Relaxed structures: amorphous SiO2/HfO2 with an oxide layer of 75% Pr and 25% Be

Each slab has the added oxide between SiO2 below and HfO2 above. Learned potentials melted, quenched and relaxed it. DFT then relaxed only its middle, for up to 12 steps.

A slab (Be2Hf24O107Pr6Si24), relaxed in r2SCAN:
163
Lattice="10.5 0 0 0 10.5 0 0 0 29" pbc="T T F"
O 9.453 3.037 5.244
O 6.88 1.986 5.254
O 0.9 5.006 5.348
O 8.8 5.603 5.469
O 7.811 8.13 5.489
O 8.746 0.333 5.627
O 3.539 5.602 5.646
O 6.226 5.941 5.748
Si 8.409 1.913 5.83
O 4.389 0.881 5.907
Si 9.922 4.499 5.864
O 1.839 7.519 5.858
O 4.967 3.49 5.953
Si 2.026 5.938 6.111
Si 7.684 6.596 6.091
Si 5.539 1.998 6.177
O 10.185 8.838 6.177
Si 8.664 9.329 6.238
O 2.057 10.131 6.159
Si 4.941 5.082 6.264
Si 1.22 8.806 6.601
Si 3.386 0.126 6.948
O 8.416 2.32 7.401
O 10.035 4.465 7.493
O 3.985 9.291 7.634
O 5.978 1.661 7.723
O 1.813 5.718 7.712
O 7.998 6.759 7.705
O 8.048 9.364 7.758
O 4.933 5.23 7.867
O 3.024 1.074 8.192
O 1.264 8.725 8.223
O 1.68 3.224 8.29
Si 0.859 4.606 8.407
O 5.887 7.891 8.416
Si 7.259 2.281 8.517
Si 7.469 8.053 8.557
Si 4.512 8.521 8.935
Si 2.833 2.396 9.038
O 6.775 3.726 9.1
O 4.229 3.126 9.184
Si 5.263 4.351 9.169
O 10.141 10.424 9.304
Si 0.669 9.181 9.645
O 7.793 1.309 9.672
O 3.714 7.375 9.754
O 4.893 9.697 9.987
O 0.562 4.562 10.071
O 7.761 8.318 10.106
Si 9.214 0.822 10.257
O 0.001 7.9 10.309
O 2.205 2.379 10.55
O 4.982 5.132 10.547
O 10.015 2.175 10.644
O 1.788 9.821 10.645
Si 0.791 3.108 10.903
Si 4.133 6.495 11.111
O 5.068 1.39 11.474
Si 7.817 9.069 11.52
Si 5.013 10.318 11.467
O 8.808 10.401 11.54
O 2.754 5.942 11.745
Pr 0.53 6.628 12.009
O 5.23 7.224 12.03
O 6.451 9.736 12.123
Si 2.155 9.845 12.241
O 3.767 9.817 12.401
O 0.889 3.338 12.516
O 8.49 8.013 12.507
Pr 4.43 3.278 12.623
O 1.627 0.791 12.838
O 1.553 8.52 12.943
Be 5.825 6.436 13.229
O 6.567 2.834 13.389
Si 0.749 1.981 13.52
O 5.073 5.196 13.605
O 9.758 1.603 13.842
Pr 7.633 0.962 13.981
Si 8.412 7.557 14.102
O 7.157 6.508 14.157
O 9.882 6.853 14.234
O 1.405 2.402 14.958
O 8.098 8.882 15.001
O 4.274 3.111 15.066
Pr 6.414 4.204 15.195
Pr 1.525 7.702 15.256
O 0.635 9.811 15.425
O 7.568 2.186 15.921
O 2.327 5.448 16.076
Hf 2.761 3.449 16.189
Hf 0.686 0.874 16.41
O 3.101 8.692 16.482
O 2.439 1.799 17.271
O 9.425 0.752 17.402
Pr 7.901 8.964 17.36
O 6.405 3.853 17.838
O 9.01 6.944 17.817
O 1.071 7.332 17.84
O 6.621 0.418 17.9
Hf 7.841 2.124 17.895
O 1.027 3.938 17.867
O 8.898 3.934 17.923
O 6.405 7.122 17.883
O 3.713 4.194 18.086
Hf 2.192 5.59 18.121
O 1.254 10.388 18.088
Hf 2.515 8.792 18.292
Hf 7.757 5.529 18.463
Be 2.55 1.905 18.834
O 3.495 6.928 18.938
O 4.207 9.35 19.167
O 9.258 9.121 19.317
O 4.029 1.855 19.375
Hf 5.146 3.638 19.403
Hf 10.327 3.765 19.442
Hf 5.461 0.348 19.507
Hf 10.367 0.277 19.497
Hf 10.249 7.318 19.472
Hf 5.308 7.496 19.487
O 9.238 1.991 19.581
O 1.338 2.03 19.87
O 6.542 2.158 19.891
O 6.199 5.522 19.933
O 9.085 5.546 19.943
O 1.163 5.555 19.927
O 1.21 8.902 20.04
O 6.543 9.072 19.995
O 0.053 0.294 21.608
O 5.304 0.297 21.612
O 0.052 3.79 21.604
O 5.303 3.794 21.613
O 0.051 7.293 21.604
O 5.303 7.295 21.611
O 2.584 0.293 21.803
O 7.834 0.299 21.806
O 2.583 3.796 21.8
O 7.832 3.797 21.806
O 2.583 7.294 21.804
O 7.832 7.298 21.811
Hf 1.469 2.044 22.085
Hf 6.718 2.047 22.095
Hf 1.47 5.543 22.086
Hf 6.721 5.547 22.096
Hf 1.47 9.044 22.088
Hf 6.721 9.048 22.094
Hf 4.056 0.294 23.195
Hf 9.308 0.296 23.195
Hf 4.054 3.794 23.195
Hf 9.308 3.794 23.193
Hf 4.057 7.293 23.196
Hf 9.31 7.295 23.196
O 0.106 2.045 23.564
O 2.911 2.047 23.611
O 5.354 2.044 23.572
O 8.163 2.048 23.62
O 0.106 5.542 23.561
O 2.911 5.544 23.617
O 5.355 5.546 23.571
O 8.165 5.545 23.622
O 0.106 9.039 23.564
O 2.912 9.045 23.618
O 5.354 9.044 23.568
O 8.164 9.05 23.622

A slab (Be2Hf24O107Pr6Si24), relaxed in r2SCAN:
163
Lattice="10.5 0 0 0 10.5 0 0 0 30" pbc="T T F"
O 8.882 0.385 5.476
O 0.942 1.291 5.57
O 3.593 0.827 5.704
O 0.524 9.231 5.699
O 6.196 0.616 5.789
O 0.556 6.672 5.931
Si 10.387 0.167 6.056
O 2.601 3.229 6.212
Si 7.65 1.052 6.322
Si 2.325 1.642 6.313
O 7.774 2.646 6.269
O 9.667 4.363 6.428
O 2.803 8.039 6.435
O 5.389 7.23 6.619
Si 1.197 8.036 6.552
Si 4.857 0.524 6.687
O 7.023 5.058 6.692
Si 8.195 3.984 7.048
O 4.294 5.002 7.023
Si 0.125 5.529 6.997
Si 5.708 5.776 7.28
Si 4.173 8.086 7.296
Si 2.924 4.26 7.427
O 4.696 9.592 7.388
O 10.269 0.291 7.667
O 1.544 5.079 7.657
O 7.701 0.554 7.874
O 2.305 1.253 7.916
O 4.858 1.587 7.945
O 9.619 6.216 8.091
O 0.794 8.129 8.149
O 8.339 3.732 8.645
O 8.791 8.791 8.571
Si 8.999 10.402 8.577
Si 3.509 1.893 8.822
O 3.242 3.494 8.832
O 3.883 7.493 8.79
Si 9.894 7.629 8.827
O 5.988 5.991 8.868
Si 4.948 6.816 9.831
O 9.234 0.301 10.086
Si 8.197 3.547 10.243
O 3.538 1.55 10.431
O 10.179 7.395 10.411
O 7.433 2.113 10.529
O 5.807 8.021 10.54
O 9.622 3.57 10.931
O 4.219 5.962 10.93
O 7.152 4.554 11.037
Si 8.119 0.803 11.147
O 6.895 10.254 11.42
Si 6.646 8.675 11.707
Si 3.505 2.477 11.791
O 4.883 3.358 11.935
Si 9.63 7.485 11.902
O 8.153 8.099 11.878
O 2.264 3.482 12.024
Si 6.296 4.079 12.323
O 9.019 0.906 12.465
O 9.617 6.061 12.678
O 2.292 7.536 12.818
Pr 10.403 2.845 12.879
Pr 3.394 5.543 12.906
O 10.38 8.525 12.96
O 3.433 1.511 13.158
O 5.908 5.38 13.247
O 6.117 8.515 13.235
O 7.19 3.084 13.254
Si 1.192 7.971 13.86
Pr 8.349 9.848 14.152
Si 9.678 5.91 14.329
O 6.46 0.744 14.439
Pr 4.279 9.648 14.523
Si 7.309 2.12 14.575
Si 3.023 2.282 14.625
O 9.768 4.361 14.644
O 1.504 2.778 14.727
O 0.573 6.695 14.719
O 4.266 7.213 14.737
O 8.865 1.715 14.821
Hf 6.096 6.728 14.761
O 4.05 3.575 14.855
O 1.718 9.085 14.92
O 8.373 6.641 14.996
O 3.302 1.05 15.63
Be 5.369 3.539 15.795
O 6.855 3.008 15.852
O 6.851 8.447 15.875
O 9.463 8.855 15.937
Be 8.364 7.796 16.191
O 5.754 5.349 16.27
Pr 10.143 2.814 16.526
O 0.342 0.712 16.608
Hf 0.712 9.435 16.72
O 4.721 9.749 16.765
O 4.848 2.639 17.073
Pr 3.573 4.595 17.553
Hf 3.8 0.919 17.664
O 8.263 1.262 17.727
O 8.166 7.444 17.736
Hf 6.312 9.205 17.797
O 2.273 2.563 17.928
O 8.291 4.386 17.919
O 1.787 5.855 17.947
O 2.378 9.829 17.884
Hf 6.669 2.515 18.061
Hf 6.721 5.82 18.12
O 5.606 7.53 18.44
O 5.718 0.725 18.512
O 5.734 4.291 18.801
O 0.002 9.035 18.847
O 10.14 2.699 18.967
Hf 9.057 0.946 19.541
Hf 8.952 7.877 19.515
O 10.181 6.315 19.65
O 7.732 9.606 19.644
Hf 9.251 4.438 19.745
O 3.185 0.851 19.776
Hf 1.618 2.564 19.823
O 3.107 4.36 19.847
Hf 1.832 9.697 19.781
Hf 1.683 5.965 19.863
O 7.691 2.52 19.977
O 7.648 6.095 19.993
O 2.639 7.823 20.039
O 0.546 0.76 20.185
O 0.66 4.25 20.516
O 5.103 9.549 21.119
O 5.11 2.568 21.163
O 5.084 6.1 21.167
O 8.53 0.75 21.593
O 8.507 4.31 21.634
O 8.558 7.931 21.58
Hf 4.149 0.832 21.712
O 2.628 2.529 21.719
Hf 4.133 4.325 21.689
Hf 4.072 7.81 21.688
O 2.64 9.668 21.744
O 2.671 6.042 21.788
Hf 7.029 2.575 21.991
Hf 7.029 6.078 21.99
Hf 7.029 9.576 21.994
O 6.139 0.825 22.616
O 0.114 2.566 22.647
O 6.14 4.326 22.608
O 0.113 6.071 22.65
O 6.138 7.825 22.617
O 0.113 9.569 22.658
Hf 9.551 0.824 23.363
Hf 9.553 4.324 23.35
Hf 9.551 7.824 23.359
O 3.191 0.822 23.536
O 3.193 4.325 23.535
O 3.195 7.824 23.547
Hf 1.865 2.571 23.583
Hf 1.866 6.072 23.585
Hf 1.866 9.569 23.589
O 8.337 2.573 23.71
O 8.335 6.068 23.706
O 8.334 9.57 23.716
O 0.826 0.824 24.432
O 0.826 4.319 24.423
O 0.825 7.818 24.43

A slab (Be2Hf24O107Pr6Si24), relaxed in r2SCAN:
163
Lattice="10.5 0 0 0 10.5 0 0 0 29" pbc="T T F"
O 8.595 2.858 5.196
O 0.786 3.398 5.372
O 10.207 0.818 5.461
O 5.875 2.416 5.518
O 2.65 5.409 5.535
O 3.262 2.797 5.671
O 3.583 8.041 5.745
O 1.741 9.798 5.737
Si 10.053 2.413 5.799
O 4.184 0.282 5.957
Si 7.246 3.088 6.098
Si 2.167 3.931 6.076
Si 4.482 1.883 6.202
O 9.866 8.601 6.155
O 5.073 6.066 6.309
Si 3.532 6.531 6.348
O 7.477 7.368 6.346
Si 3.209 9.513 6.332
Si 0.245 10.005 6.271
O 7.181 4.684 6.38
Si 6.567 6.095 6.883
Si 8.673 8.107 7.179
O 10.048 2.59 7.409
O 7.49 2.323 7.507
O 2.063 4.099 7.71
O 4.572 2.184 7.791
O 2.935 6.519 7.869
O 3.147 9.309 7.934
O 0.291 10.341 7.861
O 8.343 9.506 7.973
Si 8.811 2.454 8.429
O 8.938 7.068 8.448
O 6.499 6.269 8.504
Si 2.335 5.307 8.781
O 8.53 4.127 8.929
Si 9.527 10.202 8.871
Si 8.154 5.751 9.094
Si 4.693 1.726 9.325
O 9.057 1.201 9.386
Si 3.515 9.422 9.514
O 4.542 0.158 9.557
O 0.902 5.416 9.57
O 6.106 2.217 9.937
O 3.47 4.956 9.879
O 9.94 9.455 10.193
O 3.49 2.389 10.251
O 4.22 8.2 10.262
O 2.108 9.842 10.321
O 8.903 6.013 10.569
Si 0.093 6.054 10.846
O 0.847 7.507 10.896
Si 3.67 3.853 11.047
Si 0.8 9.091 10.989
Si 6.174 2.549 11.54
O 5.17 3.848 11.686
Si 4.774 7.835 11.817
O 6.276 7.285 11.898
O 7.663 2.924 11.96
Pr 1.572 1.568 12.204
O 2.527 3.792 12.161
O 5.558 1.267 12.293
O 0.139 5.528 12.338
O 3.705 6.786 12.4
O 0.655 9.705 12.461
O 4.672 9.304 12.612
O 10.097 2.259 12.789
Pr 8.055 6.288 12.96
Si 4.777 0.253 13.292
Si 8.611 2.601 13.309
Be 0.213 8.621 13.542
O 3.296 0.9 13.622
Pr 2.255 5.736 13.641
O 9.327 8.037 13.799
O 8.512 4.079 14.048
O 1.496 7.912 14.138
O 7.893 1.479 14.173
O 5.484 0.339 14.773
Be 7.172 0.345 14.826
O 7.622 6.391 15.277
O 3.9 5.552 15.437
O 3.212 3.003 15.477
Si 1.754 8.548 15.607
O 7.699 9.649 15.619
O 2.947 9.616 15.681
Hf 3.453 1.038 15.82
Hf 8.883 8.031 15.854
O 0.303 9.322 15.888
O 10.285 3.087 15.983
Hf 8.995 4.54 15.98
O 10.127 6.194 15.999
Si 3.34 4.355 16.345
O 1.921 7.479 16.79
Pr 5.94 6.205 16.96
O 1.902 4.621 17.058
O 1.896 1.111 17.232
O 7.344 4.192 17.288
O 4.706 1.302 17.376
O 7.579 7.821 17.495
O 4.462 4.238 17.595
Pr 6.206 9.736 17.585
O 4.67 7.957 17.654
O 7.303 1.277 17.832
Hf 0.574 2.757 17.815
O 9.946 1.02 17.88
Hf 0.716 6.268 17.895
O 10.011 8.049 17.897
O 9.935 4.579 17.969
Hf 0.565 9.851 17.979
Hf 6.13 2.786 18.195
O 2.214 9.371 18.95
O 2.129 3.103 19.182
O 2.292 6.271 19.2
Pr 3.272 0.997 19.287
Hf 3.677 7.964 19.341
Hf 8.624 1.03 19.424
O 7.492 6.16 19.425
Hf 8.566 7.876 19.394
O 7.64 9.697 19.442
Hf 3.439 4.594 19.481
Hf 8.617 4.556 19.509
O 7.455 2.887 19.717
O 10.027 2.732 19.783
O 4.82 2.89 19.811
O 10.074 6.296 19.829
O 4.789 9.668 19.817
O 10.143 9.868 19.833
O 4.754 6.201 19.858
O 3.675 1.017 21.519
O 8.925 1.022 21.513
O 3.671 4.52 21.516
O 8.92 4.522 21.514
O 3.673 8.02 21.519
O 8.923 8.014 21.516
O 0.95 1.015 21.715
O 6.202 1.017 21.705
O 0.948 4.517 21.719
O 6.198 4.517 21.707
O 0.95 8.011 21.717
O 6.2 8.017 21.707
Hf 5.084 2.766 21.997
Hf 10.336 2.766 22
Hf 5.084 6.267 21.996
Hf 10.334 6.264 22.006
Hf 5.084 9.767 22.001
Hf 10.337 9.764 22
Hf 2.421 1.014 23.104
Hf 7.671 1.017 23.096
Hf 2.422 4.514 23.105
Hf 7.668 4.516 23.098
Hf 2.422 8.013 23.106
Hf 7.669 8.015 23.098
O 1.273 2.765 23.531
O 3.715 2.766 23.47
O 6.521 2.766 23.523
O 8.963 2.769 23.469
O 1.275 6.264 23.537
O 3.718 6.267 23.473
O 6.522 6.267 23.522
O 8.963 6.266 23.478
O 1.273 9.763 23.529
O 3.715 9.769 23.476
O 6.523 9.767 23.524
O 8.963 9.769 23.466

A slab (Be2Hf24O107Pr6Si24), relaxed in r2SCAN:
163
Lattice="10.5 0 0 0 10.5 0 0 0 29" pbc="T T F"
O 2.804 2.815 5.331
O 8.186 3.61 5.312
O 4.209 0.537 5.542
O 5.684 2.677 5.478
O 9.304 6.249 5.569
O 7.726 0.898 5.696
O 0.268 4.088 5.652
O 0.856 7.983 5.754
Si 4.201 2.12 5.904
Si 7.235 2.443 5.987
Si 9.264 4.665 5.986
O 8.827 8.846 5.995
O 6.186 9.282 5.975
O 3.549 8.567 6.062
Si 1.425 3.113 6.223
Si 9.853 7.605 6.305
Si 4.667 9.713 6.363
Si 7.643 9.903 6.388
O 0.707 1.694 6.617
Si 2.077 8.446 6.737
O 1.689 9.894 7.342
O 4.124 2.274 7.51
O 8.797 4.752 7.54
O 7.365 2.613 7.609
O 1.978 3.761 7.608
Si 0.971 0.713 7.899
O 10.065 7.369 7.931
O 2.145 7.383 7.97
O 4.688 10.034 7.951
O 7.71 10.076 7.998
Si 2.926 2.761 8.477
Si 7.881 3.848 8.527
O 10.11 0.345 8.662
O 1.993 1.491 8.907
O 6.6 4.7 8.921
Si 0.854 7.152 8.934
Si 8.619 0.018 9.203
O 3.408 3.836 9.611
Si 4.685 9.734 9.566
O 0.515 5.795 9.678
O 7.336 7.145 9.701
O 8.776 3.426 9.84
O 7.805 1.14 9.996
O 3.772 8.47 10.041
O 6.18 9.393 10.024
Si 6.588 5.78 10.097
O 1.131 8.315 10.136
O 8.748 9.294 10.315
O 5.038 5.964 10.373
O 4.33 0.506 10.531
Si 3.737 5.062 10.645
Si 7.326 8.478 10.604
Si 8.556 2.209 10.95
O 2.718 6.307 10.958
Si 2.525 8.06 11.058
O 7.383 5.292 11.385
O 9.832 1.499 11.596
Pr 0.244 5.603 11.913
O 2.589 9.671 11.863
O 4.008 4.18 11.977
Pr 0.126 9.83 12.033
Si 3.708 0.375 12.051
O 7.49 2.737 12.08
O 7.061 8.222 12.193
O 2.823 1.743 12.259
O 9.575 7.625 12.334
O 1.62 7.674 12.514
Si 7.491 4.276 12.638
Si 3.093 3.199 12.888
O 1.767 4.091 13.2
O 8.984 4.6 13.169
Si 8.364 8.16 13.248
O 4.667 0.142 13.31
O 6.226 4.632 13.585
O 8.793 9.701 13.593
Si 1.666 7.502 14.155
O 3.766 3.182 14.365
O 3.135 6.843 14.428
O 0.738 6.178 14.481
O 7.941 7.243 14.479
Pr 5.55 6.856 14.597
Be 5.179 0.057 14.787
O 1.176 8.806 14.92
Pr 8.503 1.027 15.085
Hf 2.455 4.891 15.055
O 7.689 3.117 15.177
Hf 5.722 3.484 15.311
O 0.046 1.801 15.41
Pr 8.979 5.137 15.438
O 5.526 9.133 15.451
O 5.689 1.349 15.646
O 4.311 5.045 15.898
O 6.738 5.439 16.082
O 1.183 4.137 16.324
Pr 0.485 8.782 17.192
O 9.348 0.39 17.259
Hf 0.375 2.052 17.312
O 4.317 7.16 17.348
O 5.549 3.427 17.392
O 9.613 6.645 17.416
O 1.759 6.657 17.399
O 4.116 10.493 17.435
O 9.455 3.685 17.488
Hf 5.377 8.864 17.464
O 1.479 0.474 17.84
Hf 5.547 5.52 17.755
Hf 5.494 1.505 17.894
O 6.775 7.47 18.01
O 6.728 10.271 18.021
Hf 0.652 5.123 18.076
O 1.517 3.214 18.679
Hf 8.415 0.231 19.014
O 7.133 1.952 19.039
O 7.183 5.168 18.966
Hf 8.396 6.921 18.984
Hf 3.014 7.03 19.02
Hf 8.316 3.553 19.118
O 1.842 8.717 19.083
Hf 2.952 10.447 19.074
O 9.248 8.83 19.332
O 4.269 1.609 19.48
O 9.659 1.839 19.502
O 4.463 5.525 19.481
O 4.378 8.831 19.462
O 9.646 5.263 19.588
O 1.858 5.423 19.667
Be 2.237 3.916 19.837
O 3.148 0.095 21.167
O 8.399 0.088 21.168
O 3.144 3.583 21.164
O 8.395 3.591 21.167
O 3.15 7.089 21.163
O 8.398 7.088 21.168
O 0.425 0.088 21.365
O 5.677 0.089 21.358
O 0.423 3.589 21.363
O 5.673 3.587 21.361
O 0.425 7.087 21.357
O 5.675 7.089 21.364
Hf 4.562 5.338 21.647
Hf 4.563 8.84 21.649
Hf 4.558 1.837 21.651
Hf 9.811 1.838 21.651
Hf 9.809 5.338 21.651
Hf 9.811 8.837 21.652
Hf 1.897 7.086 22.746
Hf 1.897 0.088 22.753
Hf 7.146 0.088 22.751
Hf 1.896 3.587 22.75
Hf 7.144 3.587 22.751
Hf 7.148 7.087 22.754
O 3.19 1.839 23.127
O 8.438 1.84 23.122
O 3.191 5.337 23.117
O 8.441 5.34 23.126
O 3.191 8.84 23.119
O 8.441 8.838 23.124
O 0.748 1.839 23.179
O 5.997 1.837 23.177
O 0.75 5.34 23.176
O 5.999 5.338 23.176
O 0.75 8.835 23.177
O 6 8.841 23.179

A slab (Be2Hf24O107Pr6Si24), relaxed in r2SCAN:
163
Lattice="10.5 0 0 0 10.5 0 0 0 29" pbc="T T F"
O 7.322 1.73 5.27
O 6.641 9.567 5.35
O 9.236 10.458 5.379
O 7.495 7.1 5.536
O 0.609 8.67 5.495
O 7.77 4.581 5.588
O 1.306 0.767 5.739
Si 7.697 0.242 5.823
O 10.034 6.24 5.802
O 4.83 7.526 5.938
O 2.22 6.694 5.996
Si 0.179 10.134 6.033
Si 6.352 8.117 6.082
O 3.028 2.708 6.209
Si 7.357 3.101 6.177
Si 8.454 5.959 6.178
O 4.219 4.967 6.298
Si 0.727 7.261 6.296
Si 3.73 6.478 6.562
O 5.844 3.1 6.794
Si 1.938 1.7 6.911
Si 4.263 3.494 6.965
O 8.655 2.882 7.105
O 7.672 0.173 7.457
O 0.671 2.4 7.712
O 6.643 8.289 7.665
O 0.143 10.117 7.664
O 8.443 6.073 7.811
O 0.541 7.594 7.896
O 2.887 0.908 7.997
O 3.634 6.554 8.16
Si 9.725 2.888 8.293
Si 7.491 9.409 8.466
O 3.903 3.24 8.557
Si 0.024 8.908 8.744
O 10.012 4.357 8.927
O 8.909 8.854 8.99
Si 3.472 1.807 9.239
Si 8.825 5.422 9.203
O 9.327 2.121 9.698
Si 4.026 6.931 9.668
O 7.491 4.721 9.773
O 4.22 8.563 9.814
O 6.62 9.802 9.761
O 4.569 0.819 9.954
O 5.411 6.22 10.059
O 0.805 9.105 10.13
O 9.46 6.439 10.29
Si 5.108 9.801 10.323
O 2.376 2.128 10.383
O 2.836 6.366 10.585
Si 6.167 4.94 10.714
O 5.422 3.557 10.851
Si 9.418 2.612 11.264
O 9.43 4.19 11.624
Si 9.782 5.758 11.725
Si 1.019 9.196 11.762
Si 1.887 1.658 11.851
O 5.213 9.892 11.935
O 0.293 2.026 11.968
O 1.909 0.045 12.055
O 8.241 1.96 12.128
Si 2.305 6.495 12.116
O 6.636 5.409 12.207
O 0.784 5.881 12.232
Pr 5.883 1.865 12.268
O 2.059 8.087 12.307
O 10.167 9.22 12.606
O 8.868 6.568 12.799
O 2.818 2.154 13.051
O 6.563 7.914 13.101
O 3.18 5.778 13.2
Si 7.251 6.464 13.245
Si 5.909 9.371 13.403
O 7.037 10.49 13.653
Pr 9.366 0.581 13.835
O 5.431 3.078 14.047
O 4.718 9.475 14.443
Pr 3.371 3.964 14.578
O 7.404 5.977 14.746
Pr 9.965 7.562 14.82
Pr 2.845 0.191 14.868
O 1.217 9.016 15.099
O 0.319 1.733 15.344
Pr 6.796 3.949 15.633
O 8.926 9.446 15.727
O 8.144 1.562 15.776
Be 7.884 0.052 16.147
O 4.705 5.12 16.058
O 10.295 5.721 16.054
O 3.596 2.078 16.187
Be 1.594 8.811 16.549
Hf 9.794 2.054 16.949
O 2.866 9.566 16.967
O 8.474 3.787 17.384
O 0.663 8.045 17.553
O 7.593 10.235 17.587
O 0.48 3.565 17.745
O 5.822 3.624 17.819
Hf 9.685 5.328 17.83
O 10.47 0.344 17.872
O 8.611 7.173 17.858
O 5.713 7.337 17.876
O 5.089 0.264 18.042
Hf 4.295 2.162 18.009
Hf 4.59 5.536 17.976
Hf 9.251 9.082 18.023
O 3.159 6.942 18.321
Hf 4.269 8.861 18.258
O 3.302 4.076 18.571
O 2.634 1.696 19.031
O 8.038 1.843 19.26
Hf 1.526 7.483 19.337
Hf 1.317 0.252 19.422
Hf 6.743 0.252 19.364
Hf 1.561 3.535 19.383
Hf 7.126 3.574 19.394
Hf 7.087 7.143 19.396
O 8.181 5.34 19.503
O 0.621 5.551 19.536
O 8.019 8.99 19.648
O 2.712 9.165 19.576
O 5.604 5.509 19.807
O 0.139 8.998 19.841
O 5.528 2.045 19.872
O 5.489 8.973 19.9
O 0.328 1.984 19.965
O 1.442 0.241 21.515
O 6.692 0.241 21.505
O 1.441 3.739 21.512
O 6.689 3.744 21.505
O 1.443 7.245 21.511
O 6.691 7.241 21.503
O 4.164 0.245 21.698
O 9.417 0.242 21.705
O 4.16 3.742 21.697
O 9.415 3.743 21.705
O 4.165 7.243 21.705
O 9.413 7.245 21.699
Hf 0.032 1.993 21.997
Hf 5.28 1.994 21.984
Hf 0.028 5.495 21.99
Hf 5.278 5.492 21.986
Hf 0.032 8.992 21.995
Hf 5.28 8.994 21.984
Hf 2.699 0.242 23.096
Hf 7.944 0.241 23.091
Hf 2.694 3.741 23.095
Hf 7.941 3.742 23.091
Hf 2.694 7.242 23.095
Hf 7.941 7.242 23.09
O 1.4 1.994 23.472
O 3.844 1.992 23.514
O 6.648 1.995 23.458
O 9.089 1.992 23.517
O 1.396 5.496 23.463
O 3.838 5.488 23.515
O 6.644 5.493 23.462
O 9.086 5.495 23.514
O 1.402 8.991 23.47
O 3.844 8.995 23.514
O 6.648 8.993 23.459
O 9.09 8.99 23.518

A slab (Be2Hf24O107Pr6Si24), relaxed in r2SCAN:
163
Lattice="10.5 0 0 0 10.5 0 0 0 29" pbc="T T F"
O 9.89 1.242 5.219
O 2.17 0.05 5.26
O 4.675 0.869 5.285
O 7.197 1.579 5.462
O 4.207 8.718 5.621
O 5.341 3.475 5.74
Si 0.76 0.581 5.912
Si 3.661 10.243 5.89
Si 5.706 1.906 6.005
O 4.379 6.017 5.999
O 2.787 3.875 6.101
Si 8.631 1.666 6.212
Si 4.265 4.461 6.454
Si 4.683 7.5 6.612
O 0.191 9.733 6.619
O 1.183 1.843 6.838
O 8.65 3.185 6.801
O 0.354 4.46 6.77
O 6.298 7.531 6.873
Si 1.56 3.396 7.049
O 8.454 5.859 7.176
Si 9.352 4.511 7.405
O 8.646 0.603 7.455
O 3.704 10.429 7.515
O 5.608 1.663 7.622
Si 7.62 7.162 7.76
O 8.622 8.437 7.757
Si 9.533 9.768 7.762
O 3.813 7.754 7.968
O 4.452 4.374 8.078
Si 4.726 0.668 8.545
O 2.054 3.38 8.594
O 9.582 4.357 9.001
Si 3.578 3.425 9.128
O 10.18 9.897 9.209
O 7.247 6.896 9.31
O 5.157 9.817 9.349
O 4.01 1.862 9.414
Si 4.095 8.511 9.414
O 2.671 8.857 10.118
O 3.677 4.268 10.515
Si 10.023 4.735 10.514
O 4.686 7.498 10.547
O 6.301 4.913 10.69
O 0.909 5.52 10.672
Si 7.331 6.168 10.762
Si 10.38 10.138 10.782
Be 2.59 10.176 11.021
O 1.261 0.322 11.139
O 8.803 5.636 11.105
O 9.243 0.696 11.324
O 10.036 3.318 11.323
Si 4.99 4.408 11.477
O 10.184 8.659 11.496
Pr 2.446 6.768 11.614
O 3.842 0.103 11.761
O 5.402 2.849 11.813
Be 5.553 7.857 11.771
O 6.855 7.11 12.006
Si 9.5 2.063 12.146
O 4.496 5.447 12.619
O 7.995 2.42 12.745
Si 6.399 2.21 12.896
O 6.099 0.59 13.138
Si 10.423 8.287 13.073
O 5.056 8.624 13.055
Si 4.638 10.217 13.051
O 1.563 8.521 13.251
O 0.006 1.821 13.412
O 10.423 6.653 13.407
O 9.355 9.07 13.979
O 6.011 3.015 14.234
O 3.846 0.11 14.429
Pr 5.816 6.43 14.458
Si 10.369 2.163 14.991
O 10.089 3.803 15.112
O 8.128 5.806 15.119
Pr 7.66 10.07 15.114
O 3.1 4.267 15.206
Hf 10.06 5.996 15.22
Pr 2.426 8.955 15.342
Pr 4.092 2.32 15.412
O 3.354 6.863 15.35
O 8.966 1.469 15.514
Pr 7.731 3.491 15.77
O 5.956 8.374 15.865
O 1.012 1.485 15.951
O 0.313 7.848 15.977
Si 2.841 5.526 16.131
O 6.096 1.158 16.242
O 5.79 4.819 16.171
O 1.235 5.477 16.514
Si 6.158 8.493 17.48
O 7.556 9.38 17.544
O 3.621 5.582 17.625
O 4.349 2.758 17.829
O 9.587 3.12 17.886
O 9.456 6.381 17.863
Hf 0.292 8.162 17.931
O 2.163 9.127 17.851
Hf 0.408 1.442 18.032
O 1.613 3.129 18.008
O 6.864 3.099 17.99
O 10.022 10.074 17.951
Hf 5.639 4.829 18.106
O 6.249 6.938 18.079
O 5.052 9.66 18.073
Hf 5.811 1.291 18.162
Hf 0.506 4.817 18.439
O 1.366 6.739 18.876
O 2.023 0.994 19.219
Hf 3.382 9.855 19.332
Hf 3.032 2.856 19.424
Hf 8.48 9.914 19.425
O 7.317 1.116 19.454
Hf 8.335 3.055 19.476
O 7.195 4.907 19.514
Hf 3.127 6.249 19.548
Hf 8.143 6.682 19.485
O 9.778 8.211 19.841
O 4.473 1.124 19.855
O 9.783 1.34 19.864
O 1.945 4.581 19.906
O 4.482 4.627 19.881
O 4.013 8.06 19.935
O 7.247 8.395 19.878
O 9.687 4.655 19.977
O 3.305 2.917 21.576
O 8.556 2.911 21.572
O 3.298 6.426 21.58
O 8.55 6.421 21.572
O 3.296 9.924 21.577
O 8.546 9.921 21.57
O 0.583 2.918 21.764
O 5.833 2.919 21.764
O 0.576 6.42 21.771
O 5.825 6.422 21.773
O 0.574 9.922 21.771
O 5.824 9.92 21.772
Hf 4.712 1.171 22.059
Hf 9.962 1.17 22.056
Hf 4.716 4.668 22.06
Hf 9.967 4.666 22.055
Hf 4.709 8.172 22.065
Hf 9.961 8.171 22.057
Hf 2.049 2.918 23.158
Hf 7.3 2.916 23.155
Hf 2.047 6.421 23.162
Hf 7.3 6.419 23.157
Hf 2.045 9.922 23.161
Hf 7.297 9.919 23.157
O 3.34 1.171 23.533
O 8.59 1.165 23.53
O 3.344 4.67 23.529
O 8.595 4.665 23.523
O 3.338 8.176 23.537
O 8.591 8.171 23.527
O 0.898 1.174 23.586
O 6.15 1.172 23.585
O 0.903 4.668 23.584
O 6.155 4.667 23.585
O 0.898 8.171 23.584
O 6.15 8.17 23.587
